Relaxed point defects in NaKIn2S4 (R-3m)

Each is one defect in a periodic cell, named by the atoms that it adds and removes. Nearby atoms may have rearranged, and its site needn't be the most stable one. Unless it was free, the lattice is the bulk crystal's, which may come from another functional.

S in place of one Na atom (In14K7Na6S29, charge +3), loosely relaxed in r2SCAN:
56
Lattice="-9.6501 3.3429 0 -1.93 10.0287 0 -1.93 -1.1143 -13.9236" pbc="T T T"
S -11.142 2.485 -13.722
S -11.537 4.151 -12.471
S -11.848 11.353 -12.47
S -5.808 1.056 -12.085
S -7.759 4.43 -12.11
S -3.849 4.455 -12.112
S -5.894 7.746 -12.088
S -9.712 7.891 -12.048
In -5.771 3.328 -10.691
In -4.037 6.675 -10.654
In -5.834 9.939 -10.663
In -9.578 3.387 -10.597
In -7.741 6.628 -10.643
In -11.605 6.954 -10.526
In -9.426 9.953 -10.474
S -3.767 2.188 -9.356
S -7.709 2.2 -9.272
S -9.747 5.604 -9.286
S -3.83 8.944 -9.346
S -11.605 9.135 -9.278
S -5.823 5.503 -9.193
S -7.655 8.837 -9.107
K -3.873 4.442 -6.966
K -1.931 1.064 -6.924
K -5.735 1.169 -6.922
K -7.764 4.461 -6.942
K -9.657 7.763 -6.916
K -5.771 7.766 -6.904
K -11.536 11.238 -6.924
S -1.996 3.355 -4.751
S -3.77 6.747 -4.791
S -9.614 9.968 -4.758
S -5.788 10.013 -4.697
S -9.603 3.384 -4.601
S -5.89 3.378 -4.587
S -7.72 6.575 -4.582
In -5.581 5.689 -3.429
In -3.909 2.214 -3.269
In -9.815 5.617 -3.295
In -1.915 5.559 -3.3
In -7.707 8.882 -3.277
In -9.693 12.086 -3.296
In -3.843 8.956 -3.237
S -1.996 1.154 -1.82
S -3.911 4.482 -1.849
S -1.947 7.739 -1.848
S -9.674 7.76 -1.829
S -5.781 7.763 -1.838
S -7.767 11.112 -1.819
S -7.972 4.316 -1.272
Na -1.989 3.372 -0.078
Na -9.682 9.994 -0.075
Na -5.781 10.013 -0.057
Na -5.643 3.308 -0.037
Na -3.853 6.707 -0.048
Na -7.656 6.857 -0.016

S in place of one Na atom (In14K7Na6S29, charge -1), relaxed in r2SCAN:
56
Lattice="-9.6501 3.3429 0 -1.93 10.0287 0 -1.93 -1.1143 -13.9236" pbc="T T T"
Na -3.794 2.115 -13.893
Na -5.766 5.618 -13.886
Na -7.672 8.903 -13.903
Na -11.658 9.027 -13.897
Na -7.684 2.16 -13.823
Na -9.7 5.63 -13.82
S -5.786 1.109 -12.055
S -3.868 4.455 -12.061
S -9.661 7.812 -12.058
S -7.702 4.459 -12.034
S -5.815 7.798 -12.041
S -11.62 4.529 -11.918
S -11.543 11.059 -11.913
In -3.866 -0.006 -10.602
In -9.662 3.335 -10.601
In -5.8 3.345 -10.606
In -11.594 6.683 -10.557
In -7.712 6.698 -10.626
In -3.884 6.682 -10.605
In -9.66 10.01 -10.555
S -5.797 5.578 -9.153
S -7.74 8.924 -9.152
S -7.724 2.237 -9.138
S -3.931 2.234 -9.132
S -9.621 5.561 -9.143
S -11.612 8.849 -9.116
S -3.881 8.908 -9.14
K -2 1.129 -6.991
K -3.914 4.457 -6.965
K -9.659 7.765 -6.975
K -5.809 7.81 -6.967
K -11.605 11.097 -6.998
K -7.749 11.12 -6.952
K -7.729 4.44 -6.944
S -9.766 3.294 -4.862
S -5.786 3.301 -4.771
S -2.006 3.378 -4.771
S -7.733 6.695 -4.779
S -3.888 6.688 -4.754
S -9.677 9.961 -4.773
S -5.848 9.997 -4.728
In -9.794 5.592 -3.441
In -5.74 5.595 -3.365
In -9.723 12.133 -3.435
In -3.927 2.19 -3.274
In -1.978 5.558 -3.254
In -7.746 8.872 -3.27
In -3.893 8.929 -3.285
S -7.84 4.397 -2.263
S -2.003 1.135 -1.908
S -9.689 7.756 -1.857
S -1.981 7.754 -1.912
S -7.808 11.113 -1.852
S -3.927 4.431 -1.823
S -5.831 7.758 -1.822
S -8.286 4.114 -0.343

S in place of one Na atom (In14K7Na6S29, charge +2, atomic moments summing to 0.7 μB), loosely relaxed in r2SCAN:
56
Lattice="-9.6501 3.3429 0 -1.93 10.0287 0 -1.93 -1.1143 -13.9236" pbc="T T T"
S -11.051 2.254 -13.916
Na -9.647 5.645 -13.895
S -11.79 11.413 -12.504
S -5.802 1.098 -12.077
S -7.745 4.495 -12.111
S -3.891 4.514 -12.11
S -11.59 4.592 -12.072
S -5.834 7.815 -12.069
S -9.657 7.908 -12.078
In -3.82 0.028 -10.659
In -5.801 3.354 -10.666
In -9.677 3.505 -10.635
In -7.724 6.696 -10.639
In -4.03 6.669 -10.612
In -11.613 6.782 -10.637
In -9.442 9.939 -10.493
S -7.788 2.204 -9.335
S -3.821 8.919 -9.283
S -11.606 9.056 -9.319
S -3.874 2.252 -9.223
S -5.846 5.534 -9.166
S -9.679 5.646 -9.189
S -7.637 8.897 -9.114
K -1.949 1.072 -6.966
K -7.762 4.422 -6.966
K -3.863 4.463 -6.991
K -11.543 11.189 -6.978
K -5.788 1.173 -6.944
K -9.657 7.788 -6.948
K -5.79 7.775 -6.926
S -1.993 3.335 -4.765
S -3.782 6.732 -4.798
S -9.62 9.959 -4.747
S -5.809 9.999 -4.706
S -9.624 3.348 -4.635
S -5.869 3.362 -4.608
S -7.721 6.556 -4.597
In -5.586 5.664 -3.426
In -3.91 2.192 -3.269
In -1.912 5.515 -3.315
In -9.807 5.58 -3.316
In -7.713 8.859 -3.265
In -3.864 8.934 -3.255
In -9.682 12.097 -3.295
S -3.896 4.458 -1.859
S -1.96 7.684 -1.881
S -1.989 1.126 -1.84
S -9.667 7.718 -1.837
S -5.794 7.731 -1.833
S -7.765 11.084 -1.815
S -7.92 4.199 -1.42
Na -5.611 3.338 -0.007
Na -1.932 3.326 -0.008
Na -3.855 6.73 -0.002
Na -9.68 9.969 -0.035
Na -5.759 10.011 -0.009

S in place of one In atom (In13K7Na7S29, charge +1), relaxed in r2SCAN:
56
Lattice="-9.6501 3.3429 0 -1.93 10.0287 0 -1.93 -1.1143 -13.9236" pbc="T T T"
Na -7.714 2.223 -13.895
Na -3.858 2.233 -13.881
Na -9.662 5.56 -13.875
Na -5.787 5.57 -13.882
Na -11.558 8.906 -13.865
Na -7.718 8.914 -13.887
Na -3.854 8.915 -13.883
S -5.776 1.114 -12.106
S -11.581 4.456 -12.1
S -7.715 4.458 -12.111
S -3.854 4.47 -12.103
S -9.634 7.797 -12.103
S -5.783 7.801 -12.095
S -11.574 11.141 -12.107
In -5.788 3.344 -10.651
In -11.58 6.687 -10.65
In -9.645 10.029 -10.653
In -3.859 -0.002 -10.643
In -9.647 3.341 -10.65
In -7.712 6.683 -10.646
In -3.862 6.69 -10.642
S -7.714 2.222 -9.219
S -3.862 2.235 -9.214
S -9.652 5.569 -9.218
S -5.797 5.563 -9.205
S -11.581 8.913 -9.219
S -7.724 8.913 -9.212
S -3.857 8.915 -9.209
K -1.937 1.124 -7
K -7.75 4.435 -6.992
K -3.858 4.49 -6.987
K -9.648 7.795 -6.99
K -5.797 7.797 -7.001
K -11.564 11.139 -7.002
K -7.694 11.128 -6.992
S -9.771 3.278 -4.665
S -5.786 3.337 -4.746
S -1.935 3.354 -4.708
S -7.706 6.663 -4.709
S -3.854 6.845 -4.651
S -9.627 10.03 -4.711
S -5.662 9.957 -4.651
In -3.862 2.214 -3.283
In -9.656 5.568 -3.277
In -5.782 5.561 -3.282
In -1.917 5.574 -3.28
In -7.711 8.9 -3.279
S -3.858 8.898 -3.285
In -9.653 12.266 -3.293
S -1.93 0.963 -1.897
S -3.846 4.439 -1.85
S -5.658 7.858 -1.893
S -2.074 7.871 -1.913
S -7.746 11.136 -1.851
S -7.725 4.469 -1.844
S -9.648 7.804 -1.812

K in place of one S atom (In14K8Na7S27, charge +1), loosely relaxed in r2SCAN:
56
Lattice="-9.6501 3.3429 0 -1.93 10.0287 0 -1.93 -1.1143 -13.9236" pbc="T T T"
Na -3.809 2.154 -13.875
Na -11.592 8.936 -13.898
K -5.784 7.342 -13.165
S -5.981 1.375 -12.204
S -11.361 4.697 -12.162
S -3.871 4.683 -12.053
S -9.54 7.949 -12.057
S -11.727 11.215 -12.072
S -7.665 4.709 -12.023
In -5.783 9.824 -10.879
In -9.706 3.387 -10.604
In -5.793 3.427 -10.633
In -11.624 6.712 -10.627
In -9.542 10.13 -10.626
In -7.964 6.716 -10.335
In -3.638 6.709 -10.332
S -3.897 2.189 -9.334
S -7.739 2.306 -9.226
S -5.787 5.715 -9.225
S -9.759 5.543 -9.076
S -11.465 8.871 -9.138
S -7.798 8.919 -9.081
S -3.763 8.899 -9.072
K -3.854 4.418 -6.989
K -7.722 11.138 -6.985
K -2.03 1.078 -6.936
K -7.734 4.471 -6.93
K -9.65 7.769 -6.851
K -5.776 7.829 -6.923
K -11.501 11.134 -6.905
S -5.8 3.301 -4.782
S -9.675 3.324 -4.681
S -1.914 3.271 -4.712
S -7.707 6.684 -4.683
S -3.837 6.658 -4.705
S -9.657 10 -4.686
S -5.799 9.972 -4.671
In -3.88 2.138 -3.356
In -5.764 5.532 -3.351
In -9.664 5.547 -3.265
In -1.923 5.523 -3.292
In -9.678 12.245 -3.319
In -7.735 8.873 -3.244
In -3.85 8.871 -3.232
S -3.869 4.265 -1.949
S -7.669 4.472 -1.887
S -7.806 11.14 -1.878
S -9.677 7.767 -1.808
S -5.74 7.757 -1.772
S -1.971 7.751 -1.765
S -1.933 1.022 -1.731
Na -3.847 5.947 -0.125
Na -5.941 3.37 -0.024
Na -9.374 3.734 -0.046
Na -7.636 6.826 -0.018
Na -6.076 10.434 -0.05

K in place of one S atom (In14K8Na7S27, charge +3), loosely relaxed in r2SCAN:
56
Lattice="-9.6501 3.3429 0 -1.93 10.0287 0 -1.93 -1.1143 -13.9236" pbc="T T T"
K -5.828 7.822 -12.952
S -5.71 1.06 -12.092
S -11.639 4.411 -12.068
S -7.708 4.537 -12.095
S -3.871 4.547 -12.067
S -9.552 7.779 -12.072
S -11.658 11.096 -12.097
In -9.673 3.279 -10.666
In -5.83 3.402 -10.659
In -11.58 6.691 -10.669
In -9.576 10.036 -10.658
In -3.859 0.293 -10.393
In -7.972 6.543 -10.393
In -3.61 6.545 -10.404
S -7.721 2.227 -9.266
S -5.806 5.683 -9.298
S -7.63 8.876 -9.284
S -3.943 8.858 -9.301
S -3.897 2.399 -9.129
S -9.786 5.46 -9.132
S -11.424 8.855 -9.132
K -7.718 4.459 -6.906
K -5.771 7.798 -6.865
K -7.756 11.106 -6.905
K -11.578 11.193 -6.908
K -2 1.078 -6.849
K -3.823 4.528 -6.844
K -9.601 7.77 -6.848
S -5.787 3.344 -4.786
S -1.902 3.311 -4.682
S -9.675 3.354 -4.669
S -7.695 6.716 -4.681
S -9.696 10.026 -4.699
S -5.804 10.005 -4.65
S -3.834 6.723 -4.649
In -7.746 2.262 -3.36
In -3.882 2.199 -3.348
In -9.645 5.583 -3.26
In -5.753 5.576 -3.34
In -1.918 5.562 -3.259
In -7.749 8.91 -3.26
In -3.863 8.923 -3.19
S -3.86 4.328 -1.893
S -7.626 4.529 -1.893
S -7.846 11.21 -1.903
S -9.658 7.799 -1.795
S -1.925 1.06 -1.701
S -5.757 7.829 -1.706
S -1.985 7.812 -1.715
Na -6.179 10.27 -0.253
Na -9.26 3.527 -0.238
Na -3.873 6.249 -0.237
Na -1.914 3.318 -0.073
Na -5.797 3.351 -0.067
Na -7.715 6.718 -0.07
Na -9.691 10.02 -0.075

K in place of one S atom (In14K8Na7S27, charge -1), relaxed in r2SCAN:
56
Lattice="-9.6501 3.3429 0 -1.93 10.0287 0 -1.93 -1.1143 -13.9236" pbc="T T T"
Na -7.483 2.094 -13.876
Na -3.824 2.063 -13.879
Na -5.811 5.198 -13.838
Na -9.631 5.541 -13.773
Na -11.865 8.883 -13.776
K -5.757 8.37 -13.292
S -7.709 4.161 -12.192
S -9.961 7.771 -12.204
S -11.318 11.088 -12.156
S -5.634 0.698 -12.076
S -3.952 4.082 -12.123
S -11.647 4.172 -12.113
In -7.486 6.73 -10.854
In -4.102 6.739 -10.786
In -9.628 3.239 -10.654
In -11.603 6.696 -10.605
In -9.625 9.886 -10.625
In -5.848 3.405 -10.53
In -3.836 0.105 -10.279
S -9.652 5.55 -9.342
S -7.688 2.142 -9.211
S -11.621 8.922 -9.233
S -3.862 2.304 -9.097
S -5.829 5.422 -8.989
S -7.708 9.001 -9.026
S -3.817 9.039 -9.042
K -9.655 7.772 -7.08
K -1.901 1.215 -6.959
K -7.849 4.44 -7.029
K -3.802 4.54 -6.954
K -5.766 7.768 -7.014
K -11.574 11.122 -7.029
K -5.804 1.192 -6.929
S -5.794 3.429 -4.791
S -9.67 3.375 -4.715
S -1.906 3.406 -4.739
S -7.703 6.762 -4.746
S -3.836 6.761 -4.67
S -9.694 10.07 -4.723
S -5.798 10.055 -4.732
In -7.743 2.309 -3.364
In -3.878 2.28 -3.378
In -5.761 5.641 -3.332
In -1.914 5.618 -3.251
In -9.643 5.653 -3.314
In -7.741 8.952 -3.311
In -3.881 8.977 -3.262
S -7.799 11.245 -1.957
S -1.952 1.19 -1.904
S -3.851 4.464 -1.887
S -7.663 4.582 -1.942
S -9.648 7.858 -1.83
S -5.778 7.878 -1.76
S -1.977 7.901 -1.754
Na -6.543 10.038 -0.054
Na -8.859 3.415 -0.013

K in place of one S atom (In14K8Na7S27, charge +2, atomic moments summing to 0.6 μB), loosely relaxed in r2SCAN:
56
Lattice="-9.6501 3.3429 0 -1.93 10.0287 0 -1.93 -1.1143 -13.9236" pbc="T T T"
K -5.816 7.664 -13.101
S -5.854 1.189 -12.15
S -11.497 4.528 -12.13
S -7.685 4.609 -12.067
S -3.874 4.602 -12.065
S -9.538 7.844 -12.067
S -11.692 11.141 -12.09
In -5.817 3.389 -10.662
In -11.588 6.681 -10.668
In -3.856 0.052 -10.6
In -9.682 3.315 -10.635
In -9.573 10.064 -10.635
In -7.963 6.61 -10.352
In -3.625 6.613 -10.366
S -5.794 5.677 -9.258
S -7.729 2.252 -9.241
S -3.893 2.254 -9.247
S -7.74 8.876 -9.155
S -3.829 8.86 -9.159
S -9.774 5.482 -9.107
S -11.444 8.838 -9.139
K -2.01 1.072 -6.891
K -7.727 4.462 -6.922
K -3.835 4.468 -6.922
K -5.77 7.806 -6.892
K -7.74 11.116 -6.944
K -11.54 11.155 -6.906
K -9.631 7.758 -6.847
S -5.789 3.338 -4.789
S -1.912 3.297 -4.687
S -9.675 3.352 -4.667
S -7.697 6.711 -4.682
S -3.834 6.699 -4.663
S -9.68 10.022 -4.69
S -5.802 10 -4.652
In -3.885 2.187 -3.347
In -7.743 2.256 -3.349
In -9.649 5.584 -3.258
In -5.757 5.567 -3.345
In -1.918 5.553 -3.267
In -7.746 8.903 -3.253
In -3.86 8.913 -3.205
S -3.862 4.318 -1.909
S -7.636 4.522 -1.899
S -7.835 11.197 -1.899
S -9.668 7.801 -1.797
S -1.93 1.06 -1.718
S -5.754 7.819 -1.728
S -1.978 7.807 -1.732
Na -9.272 3.599 -0.174
Na -3.865 6.168 -0.199
Na -6.175 10.322 -0.177
Na -1.909 3.304 -0.013
Na -5.834 3.374 -0.028
Na -7.692 6.758 -0.034
Na -9.683 10.035 -0.025

Na in place of one S atom (In14K7Na8S27, charge +1), loosely relaxed in r2SCAN:
56
Lattice="-9.6501 3.3429 0 -1.93 10.0287 0 -1.93 -1.1143 -13.9236" pbc="T T T"
Na -3.818 2.168 -13.878
Na -9.588 5.683 -13.905
Na -11.605 8.929 -13.896
Na -5.828 7.596 -13.537
S -5.916 1.279 -12.172
S -11.425 4.608 -12.152
S -3.86 4.629 -12.065
S -9.586 7.892 -12.053
S -11.653 11.175 -12.083
S -7.662 4.619 -12.046
In -5.779 9.652 -11.036
In -9.684 3.36 -10.618
In -5.775 3.38 -10.62
In -11.625 6.672 -10.617
In -9.565 10.092 -10.623
In -7.899 6.677 -10.428
In -3.685 6.679 -10.434
S -3.892 2.152 -9.337
S -7.735 2.276 -9.21
S -5.783 5.673 -9.23
S -11.495 8.871 -9.151
S -7.737 8.899 -9.171
S -3.823 8.889 -9.174
S -9.721 5.537 -9.112
K -2.017 1.08 -6.969
K -3.852 4.413 -7.004
K -7.725 11.122 -7
K -7.724 4.482 -6.938
K -9.631 7.79 -6.889
K -5.771 7.824 -6.947
K -11.554 11.15 -6.938
S -5.793 3.326 -4.784
S -9.674 3.345 -4.679
S -1.915 3.29 -4.703
S -7.694 6.716 -4.672
S -3.847 6.679 -4.681
S -9.685 10.032 -4.682
S -5.804 9.993 -4.668
In -3.884 2.175 -3.343
In -1.928 5.546 -3.272
In -9.658 5.576 -3.258
In -5.765 5.551 -3.328
In -9.672 12.281 -3.322
In -7.748 8.906 -3.241
In -3.859 8.9 -3.233
S -3.868 4.319 -1.913
S -7.668 4.499 -1.876
S -7.816 11.17 -1.877
S -9.676 7.795 -1.797
S -1.938 1.055 -1.73
S -5.738 7.809 -1.719
S -1.995 7.804 -1.718
Na -3.832 6.073 -0.086
Na -5.877 3.386 -0.005
Na -9.318 3.669 -0.033
Na -6.148 10.383 -0.04

Na in place of one S atom (In14K7Na8S27, charge +3), loosely relaxed in r2SCAN:
56
Lattice="-9.6501 3.3429 0 -1.93 10.0287 0 -1.93 -1.1143 -13.9236" pbc="T T T"
S -5.729 1.108 -12.079
S -11.621 4.435 -12.055
S -7.722 4.509 -12.088
S -3.853 4.518 -12.053
S -9.575 7.782 -12.062
S -11.613 11.102 -12.081
In -9.665 3.29 -10.634
In -5.826 3.395 -10.629
In -11.575 6.693 -10.628
In -9.585 10.038 -10.63
In -7.936 6.562 -10.45
In -3.634 6.56 -10.452
In -3.857 0.26 -10.447
S -5.801 5.68 -9.306
S -7.628 8.879 -9.297
S -3.938 8.858 -9.309
S -7.722 2.229 -9.23
S -3.89 2.364 -9.126
S -9.753 5.487 -9.132
S -11.452 8.87 -9.124
K -1.99 1.08 -6.879
K -7.707 4.474 -6.917
K -3.83 4.509 -6.867
K -9.606 7.78 -6.857
K -5.775 7.794 -6.894
K -7.762 11.104 -6.915
K -11.586 11.189 -6.921
S -5.789 3.345 -4.778
S -1.908 3.298 -4.674
S -9.667 3.361 -4.68
S -7.693 6.723 -4.677
S -3.839 6.702 -4.668
S -9.706 10.032 -4.686
S -5.812 10.007 -4.672
In -7.742 2.265 -3.35
In -3.894 2.194 -3.344
In -9.639 5.59 -3.261
In -5.758 5.572 -3.332
In -1.924 5.551 -3.26
In -7.758 8.916 -3.26
In -3.866 8.917 -3.292
S -3.862 4.335 -1.894
S -7.645 4.522 -1.891
S -7.84 11.197 -1.896
S -9.664 7.802 -1.791
S -1.936 1.043 -1.717
S -5.758 7.824 -1.724
S -1.995 7.819 -1.718
Na -1.895 3.288 -0.06
Na -5.803 3.355 -0.062
Na -9.19 3.598 -0.086
Na -3.844 6.133 -0.088
Na -3.889 8.899 -0.087
Na -6.263 10.328 -0.096
Na -7.709 6.741 -0.047
Na -9.71 10.02 -0.046

Na in place of one S atom (In14K7Na8S27, charge -1), loosely relaxed in r2SCAN:
56
Lattice="-9.6501 3.3429 0 -1.93 10.0287 0 -1.93 -1.1143 -13.9236" pbc="T T T"
Na -3.832 2.084 -13.877
Na -7.46 2.084 -13.846
Na -5.816 5.379 -13.816
Na -9.674 5.496 -13.772
Na -11.842 8.875 -13.797
Na -5.759 8.75 -12.963
S -7.704 4.188 -12.19
S -9.978 7.777 -12.211
S -11.305 11.104 -12.151
S -5.621 0.671 -12.097
S -11.67 4.145 -12.128
S -3.956 4.104 -12.112
In -7.493 6.803 -10.996
In -4.104 6.821 -10.928
In -9.632 3.262 -10.671
In -11.616 6.745 -10.586
In -9.617 9.904 -10.635
In -5.859 3.482 -10.511
In -3.849 0.156 -10.251
S -9.658 5.565 -9.372
S -7.674 2.173 -9.212
S -11.63 8.967 -9.247
S -3.879 2.338 -9.075
S -5.821 5.541 -9.075
S -7.712 8.989 -9.053
S -3.833 9.027 -9.079
K -7.811 4.469 -7.056
K -9.673 7.761 -7.086
K -1.891 1.201 -6.966
K -3.825 4.559 -6.962
K -5.77 7.789 -7
K -11.573 11.141 -7.028
K -5.806 1.164 -6.919
S -5.782 3.394 -4.77
S -1.911 3.349 -4.696
S -9.669 3.354 -4.709
S -7.715 6.723 -4.745
S -3.833 6.73 -4.683
S -9.687 10.03 -4.727
S -5.779 10.043 -4.71
In -7.735 2.27 -3.358
In -3.867 2.239 -3.307
In -9.642 5.595 -3.272
In -5.761 5.607 -3.321
In -7.732 8.915 -3.313
In -1.918 5.58 -3.247
In -3.877 8.931 -3.239
S -3.848 4.444 -1.851
S -7.664 4.531 -1.914
S -7.792 11.201 -1.922
S -1.935 1.073 -1.78
S -9.645 7.814 -1.824
S -5.791 7.816 -1.781
S -1.958 7.842 -1.779
Na -6.441 9.928 -0.071
Na -8.96 3.292 -0.049

Na in place of one S atom (In14K7Na8S27, charge +2, atomic moments summing to 0.4 μB), relaxed in r2SCAN:
56
Lattice="-9.6501 3.3429 0 -1.93 10.0287 0 -1.93 -1.1143 -13.9236" pbc="T T T"
Na -5.81 7.77 -13.784
S -5.806 1.155 -12.105
S -11.551 4.497 -12.1
S -7.711 4.516 -12.076
S -3.858 4.543 -12.065
S -9.603 7.83 -12.07
S -11.618 11.133 -12.088
In -3.855 0.044 -10.646
In -9.662 3.323 -10.624
In -5.806 3.384 -10.624
In -11.584 6.691 -10.63
In -9.605 10.055 -10.619
In -7.858 6.641 -10.504
In -3.716 6.637 -10.502
S -5.794 5.655 -9.254
S -7.725 2.245 -9.21
S -3.885 2.232 -9.229
S -9.704 5.535 -9.161
S -11.512 8.891 -9.16
S -7.69 8.898 -9.224
S -3.884 8.882 -9.235
K -1.977 1.085 -6.928
K -7.722 4.477 -6.932
K -3.839 4.459 -6.935
K -9.631 7.785 -6.893
K -5.772 7.802 -6.914
K -7.741 11.114 -6.943
K -11.577 11.167 -6.929
S -5.791 3.339 -4.776
S -1.91 3.291 -4.681
S -9.669 3.354 -4.672
S -7.695 6.717 -4.679
S -3.839 6.685 -4.667
S -9.693 10.027 -4.685
S -5.805 10.004 -4.663
In -3.888 2.192 -3.338
In -1.922 5.546 -3.258
In -9.644 5.583 -3.255
In -5.76 5.564 -3.328
In -7.751 8.904 -3.252
In -3.863 8.909 -3.254
In -9.674 12.282 -3.335
S -3.861 4.331 -1.887
S -7.65 4.511 -1.886
S -7.824 11.182 -1.89
S -9.668 7.794 -1.79
S -1.934 1.033 -1.704
S -5.744 7.816 -1.718
S -1.997 7.812 -1.72
Na -9.228 3.621 -0.064
Na -3.852 6.137 -0.075
Na -6.219 10.335 -0.07
Na -1.901 3.283 -0.018
Na -5.822 3.355 -0.031
Na -7.694 6.756 -0.021
Na -9.703 10.032 -0.02

In in place of one S atom (In15K7Na7S27, charge +1), loosely relaxed in r2SCAN:
56
Lattice="-9.6501 3.3429 0 -1.93 10.0287 0 -1.93 -1.1143 -13.9236" pbc="T T T"
S -7.837 4.17 -12.231
S -9.941 7.894 -12.224
S -5.677 1.06 -12.08
S -11.612 4.468 -12.059
S -3.952 4.507 -12.099
S -11.532 11.099 -12.063
In -5.925 7.605 -11.495
In -8.229 6.418 -11.014
In -5.846 3.444 -10.652
In -11.656 6.74 -10.67
In -9.503 10.042 -10.652
In -9.664 3.238 -10.621
In -3.758 0.311 -10.403
In -3.526 6.625 -10.446
S -5.692 5.663 -9.253
S -7.546 8.97 -9.27
S -7.655 2.232 -9.203
S -9.698 5.542 -9.244
S -3.858 2.426 -9.114
S -11.387 8.894 -9.108
S -3.767 9.004 -9.063
K -7.678 4.488 -6.993
K -5.771 1.123 -6.929
K -1.928 1.178 -6.875
K -3.816 4.557 -6.882
K -9.517 7.781 -6.934
K -5.753 7.805 -6.936
K -11.522 11.175 -6.889
S -9.646 3.363 -4.708
S -5.781 3.352 -4.733
S -1.904 3.355 -4.71
S -7.691 6.681 -4.697
S -3.852 6.715 -4.673
S -9.648 10.025 -4.703
S -5.789 10.022 -4.7
In -3.859 2.218 -3.308
In -9.649 5.569 -3.27
In -5.787 5.563 -3.275
In -1.931 5.572 -3.277
In -7.727 8.897 -3.274
In -3.866 8.93 -3.251
In -9.659 12.269 -3.304
S -7.755 11.135 -1.858
S -1.946 1.102 -1.8
S -7.721 4.448 -1.829
S -3.867 4.415 -1.846
S -9.672 7.794 -1.827
S -5.801 7.798 -1.778
S -1.965 7.815 -1.805
Na -5.773 3.224 -0.088
Na -3.935 6.514 -0.126
Na -7.786 6.668 -0.092
Na -9.776 10.057 -0.09
Na -5.934 10.072 -0.084
Na -1.932 3.345 -0.02
Na -9.563 3.387 -0.024

In in place of one S atom (In15K7Na7S27, charge +3), loosely relaxed in r2SCAN:
56
Lattice="-9.6501 3.3429 0 -1.93 10.0287 0 -1.93 -1.1143 -13.9236" pbc="T T T"
In -5.818 7.778 -12.183
S -5.72 1.084 -12.111
S -11.639 4.442 -12.084
S -7.726 4.52 -12.114
S -3.865 4.546 -12.081
S -9.57 7.786 -12.076
S -11.638 11.083 -12.117
In -9.677 3.263 -10.696
In -5.846 3.416 -10.679
In -11.58 6.695 -10.67
In -9.563 10.042 -10.675
In -3.862 0.36 -10.424
In -8.025 6.505 -10.404
In -3.547 6.518 -10.424
S -7.725 2.225 -9.276
S -5.809 5.703 -9.326
S -7.616 8.871 -9.315
S -3.955 8.853 -9.349
S -3.909 2.429 -9.129
S -9.808 5.436 -9.131
S -11.401 8.844 -9.117
K -7.708 4.446 -6.902
K -5.77 7.803 -6.869
K -7.756 11.118 -6.904
K -11.576 11.186 -6.902
K -2.002 1.086 -6.838
K -3.832 4.526 -6.831
K -9.595 7.764 -6.838
S -5.784 3.342 -4.759
S -1.911 3.323 -4.695
S -9.665 3.356 -4.693
S -7.692 6.695 -4.698
S -3.841 6.714 -4.675
S -9.674 10.027 -4.709
S -5.808 10.01 -4.679
In -3.874 2.206 -3.329
In -9.64 5.58 -3.28
In -5.765 5.572 -3.32
In -1.919 5.565 -3.282
In -7.739 8.908 -3.279
In -9.668 12.277 -3.334
In -3.861 8.92 -3.234
S -3.859 4.376 -1.874
S -7.664 4.498 -1.868
S -7.8 11.179 -1.878
S -1.931 1.083 -1.775
S -9.656 7.801 -1.816
S -5.772 7.816 -1.765
S -1.956 7.811 -1.774
Na -9.43 3.464 -0.256
Na -3.871 6.429 -0.274
Na -6.018 10.167 -0.273
Na -5.797 3.341 -0.114
Na -1.922 3.327 -0.117
Na -7.722 6.707 -0.108
Na -9.668 10.024 -0.105

In in place of one S atom (In15K7Na7S27, charge -1, atomic moments summing to 1.2 μB), relaxed in r2SCAN:
56
Lattice="-9.6501 3.3429 0 -1.93 10.0287 0 -1.93 -1.1143 -13.9236" pbc="T T T"
Na -7.693 2.176 -13.913
Na -3.84 2.158 -13.883
Na -9.624 5.617 -13.86
Na -11.689 8.944 -13.891
S -7.761 4.311 -12.161
In -5.786 7.774 -12.15
S -9.832 7.897 -12.168
S -5.771 1.101 -12.09
S -3.911 4.357 -12.147
S -11.526 4.476 -12.116
S -11.481 11.151 -12.106
In -9.645 3.305 -10.662
In -5.829 3.378 -10.653
In -11.605 6.706 -10.716
In -7.807 6.665 -10.656
In -3.775 6.673 -10.553
In -9.598 10.037 -10.643
In -3.825 0.086 -10.482
S -9.663 5.602 -9.254
S -7.709 2.229 -9.196
S -3.839 2.278 -9.189
S -11.573 8.908 -9.193
S -5.779 5.47 -9.091
S -7.78 9.018 -9.064
S -3.74 9.009 -9.047
K -5.778 1.19 -6.963
K -1.922 1.176 -6.954
K -7.779 4.452 -7.005
K -3.832 4.472 -6.958
K -9.649 7.792 -6.985
K -5.782 7.8 -7.034
K -11.526 11.124 -6.963
S -9.661 3.345 -4.719
S -1.918 3.349 -4.729
S -5.795 3.359 -4.745
S -7.716 6.686 -4.748
S -3.854 6.701 -4.721
S -9.643 10.025 -4.73
S -5.786 10.024 -4.731
In -3.865 2.214 -3.317
In -9.648 5.575 -3.288
In -5.786 5.577 -3.314
In -1.925 5.572 -3.291
In -7.727 8.897 -3.303
In -3.868 8.916 -3.265
In -9.663 12.266 -3.31
S -3.863 4.416 -1.871
S -7.702 4.473 -1.862
S -7.757 11.146 -1.881
S -1.942 1.109 -1.839
S -9.658 7.795 -1.843
S -5.806 7.793 -1.837
S -1.941 7.799 -1.836
Na -3.909 6.464 -0.081
Na -5.994 10.103 -0.065
Na -9.46 3.427 -0.046
